Relaxed crystal structures

Ta3Ni11Te2 (I4/mmm), relaxed in r2SCAN:
{"group": "I4/mmm", "cell": {"a": 3.63, "c": 34.742}, "sites": [["Ta", "2a", 0, 0, 0], ["Ta", "4e", 0, 0, 0.3948], ["Ni", "2b", 0, 0, 0.5], ["Ni", "8g", 0, 0.5, 0.0532], ["Ni", "4e", 0, 0, 0.1073], ["Ni", "8g", 0, 0.5, 0.1578], ["Te", "4e", 0, 0, 0.2079]]}

Ta3Ni11H2Te2 (I4/mmm), no spin, relaxed in r2SCAN:
{"group": "I4/mmm", "cell": {"a": 3.649, "c": 35.21}, "sites": [["Ta", "2a", 0, 0, 0], ["Ta", "4e", 0, 0, 0.3914], ["Ni", "2b", 0, 0, 0.5], ["Ni", "8g", 0, 0.5, 0.0541], ["Ni", "4e", 0, 0, 0.1087], ["Ni", "8g", 0, 0.5, 0.1585], ["Te", "4e", 0, 0, 0.2083], ["H", "4e", 0, 0, 0.0607]]}

Ta3Ni7Te2 (P-4m2), relaxed in r2SCAN:
{"group": "P-4m2", "cell": {"a": 3.69, "c": 14.43}, "sites": [["Ta", "1a", 0, 0, 0], ["Ni", "1b", 0.5, 0.5, 0], ["Ni", "2g", 0, 0.5, 0.1239], ["Ni", "2g", 0, 0.5, 0.8723], ["Ta", "2f", 0.5, 0.5, 0.2453], ["Ni", "2e", 0, 0, 0.2572], ["Te", "2g", 0, 0.5, 0.3869]]}

Ta3Ni7Sb2 (P-4m2), relaxed in r2SCAN:
{"group": "P-4m2", "cell": {"a": 3.627, "c": 14.11}, "sites": [["Ta", "1a", 0, 0, 0], ["Ni", "1b", 0.5, 0.5, 0], ["Ni", "2g", 0, 0.5, 0.1298], ["Ni", "2g", 0, 0.5, 0.8676], ["Ta", "2f", 0.5, 0.5, 0.2577], ["Ni", "2e", 0, 0, 0.2656], ["Sb", "2g", 0, 0.5, 0.4095]]}

Ti2Ta3Ni13Te2 (P-4m2), relaxed in r2SCAN:
{"group": "P-4m2", "cell": {"a": 3.63, "c": 21.743}, "sites": [["Ta", "1a", 0, 0, 0], ["Ni", "1b", 0.5, 0.5, 0], ["Ni", "2g", 0, 0.5, 0.0844], ["Ni", "2g", 0, 0.5, 0.9155], ["Ta", "2f", 0.5, 0.5, 0.1691], ["Ni", "2e", 0, 0, 0.1689], ["Ni", "2g", 0, 0.5, 0.2526], ["Ni", "2g", 0, 0.5, 0.7459], ["Ti", "2e", 0, 0, 0.3318], ["Ni", "2f", 0.5, 0.5, 0.3387], ["Te", "2g", 0, 0.5, 0.4242]]}

Ti3Ta4Ni19Te2 (P-4m2), relaxed in r2SCAN:
{"group": "P-4m2", "cell": {"a": 3.618, "c": 29.059}, "sites": [["Ti", "1a", 0, 0, 0], ["Ni", "1b", 0.5, 0.5, 0], ["Ni", "2g", 0, 0.5, 0.0622], ["Ni", "2g", 0, 0.5, 0.9378], ["Ta", "2f", 0.5, 0.5, 0.1244], ["Ni", "2e", 0, 0, 0.1248], ["Ni", "2g", 0, 0.5, 0.1881], ["Ni", "2g", 0, 0.5, 0.8118], ["Ta", "2e", 0, 0, 0.2515], ["Ni", "2f", 0.5, 0.5, 0.2512], ["Ni", "2g", 0, 0.5, 0.3143], ["Ni", "2g", 0, 0.5, 0.6847], ["Ti", "2f", 0.5, 0.5, 0.3737], ["Ni", "2e", 0, 0, 0.3788], ["Te", "2g", 0, 0.5, 0.443]]}

Ti2Ta2Ni11Te (I-4m2), relaxed in r2SCAN:
{"group": "I-4m2", "cell": {"a": 3.611, "c": 65.062}, "sites": [["Ni", "2a", 0, 0, 0], ["Ni", "2b", 0, 0, 0.5], ["Ta", "4f", 0, 0.5, 0.0284], ["Ni", "4f", 0, 0.5, 0.9716], ["Ni", "4e", 0, 0, 0.0568], ["Ni", "4e", 0, 0, 0.4432], ["Ta", "4f", 0, 0.5, 0.9148], ["Ni", "4f", 0, 0.5, 0.0853], ["Ni", "4e", 0, 0, 0.1135], ["Ni", "4e", 0, 0, 0.3865], ["Ti", "4f", 0, 0.5, 0.1401], ["Ni", "4f", 0, 0.5, 0.8581], ["Ni", "4e", 0, 0, 0.1684], ["Ni", "4e", 0, 0, 0.3311], ["Ti", "4f", 0, 0.5, 0.1949], ["Ni", "4f", 0, 0.5, 0.8039], ["Te", "4e", 0, 0, 0.2256]]}

TiTaNi6 (I4/mmm), no spin, relaxed in r2SCAN:
{"group": "I4/mmm", "cell": {"a": 3.583, "c": 29.209}, "sites": [["Ni", "4c", 0, 0.5, 0], ["Ti", "4e", 0, 0, 0.0623], ["Ni", "4e", 0, 0, 0.4405], ["Ni", "8g", 0, 0.5, 0.1231], ["Ta", "4e", 0, 0, 0.3137], ["Ni", "4e", 0, 0, 0.1857], ["Ni", "4d", 0, 0.5, 0.25]]}

TaNi2Te3 (P21/m), relaxed in PBEsol:
{"group": "P2_1/m", "cell": {"a": 7.541, "b": 3.66, "c": 10.196, "beta": 108.75}, "sites": [["Ta", "2e", 0.7881, 0.25, 0.2999], ["Ni", "2e", 0.5947, 0.75, 0.0913], ["Ni", "2e", 0.0402, 0.75, 0.4321], ["Te", "2e", 0.4153, 0.25, 0.1607], ["Te", "2e", 0.9494, 0.75, 0.168], ["Te", "2e", 0.2824, 0.25, 0.5043]]}

TiTa2Nb2Ni14Te (I-4m2), relaxed in r2SCAN:
{"group": "I-4m2", "cell": {"a": 3.616, "c": 80.622}, "sites": [["Ni", "2a", 0, 0, 0], ["Ni", "2b", 0, 0, 0.5], ["Nb", "4f", 0, 0.5, 0.0229], ["Ni", "4f", 0, 0.5, 0.9771], ["Ni", "4e", 0, 0, 0.0459], ["Ni", "4e", 0, 0, 0.4541], ["Nb", "4f", 0, 0.5, 0.9312], ["Ni", "4f", 0, 0.5, 0.0688], ["Ni", "4e", 0, 0, 0.0918], ["Ni", "4e", 0, 0, 0.4082], ["Ta", "4f", 0, 0.5, 0.1146], ["Ni", "4f", 0, 0.5, 0.8853], ["Ni", "4e", 0, 0, 0.1374], ["Ni", "4e", 0, 0, 0.3625], ["Ta", "4f", 0, 0.5, 0.8396], ["Ni", "4f", 0, 0.5, 0.1603], ["Ni", "4e", 0, 0, 0.183], ["Ni", "4e", 0, 0, 0.3166], ["Ti", "4f", 0, 0.5, 0.2044], ["Ni", "4f", 0, 0.5, 0.7937], ["Te", "4e", 0, 0, 0.2294]]}

TiTa2Nb2Ni14Te (P-4m2), relaxed in r2SCAN:
{"group": "P-4m2", "cell": {"a": 3.621, "c": 40.25}, "sites": [["Ni", "2g", 0, 0.5, 0], ["Ti", "2e", 0, 0, 0.0447], ["Ni", "2f", 0.5, 0.5, 0.0427], ["Ni", "2g", 0, 0.5, 0.0883], ["Ni", "2g", 0, 0.5, 0.9117], ["Nb", "2f", 0.5, 0.5, 0.1336], ["Ni", "2e", 0, 0, 0.1334], ["Ni", "2g", 0, 0.5, 0.1797], ["Ni", "2g", 0, 0.5, 0.8203], ["Ta", "2e", 0, 0, 0.2252], ["Ni", "2f", 0.5, 0.5, 0.2253], ["Ni", "2g", 0, 0.5, 0.2711], ["Ni", "2g", 0, 0.5, 0.7288], ["Ta", "2f", 0.5, 0.5, 0.3166], ["Ni", "2e", 0, 0, 0.317], ["Ni", "2g", 0, 0.5, 0.3621], ["Ni", "2g", 0, 0.5, 0.6366], ["Nb", "2e", 0, 0, 0.4071], ["Ni", "2f", 0.5, 0.5, 0.411], ["Te", "2g", 0, 0.5, 0.4585]]}

TiTa2Nb2Ni14Te (I4mm), relaxed in r2SCAN:
{"group": "I4mm", "cell": {"a": 3.619, "c": 38.842}, "sites": [["Ti", "2a", 0, 0, 0.985], ["Te", "2a", 0, 0, 0.5132], ["Ni", "4b", 0, 0.5, 0.0609], ["Ni", "4b", 0, 0.5, 0.1549], ["Ni", "4b", 0, 0.5, 0.25], ["Ni", "4b", 0, 0.5, 0.3452], ["Ni", "4b", 0, 0.5, 0.4392], ["Nb", "2a", 0, 0, 0.1081], ["Ni", "2a", 0, 0, 0.6062], ["Ta", "2a", 0, 0, 0.7025], ["Ni", "2a", 0, 0, 0.2027], ["Ta", "2a", 0, 0, 0.2973], ["Ni", "2a", 0, 0, 0.7975], ["Nb", "2a", 0, 0, 0.8913], ["Ni", "2a", 0, 0, 0.3947]]}
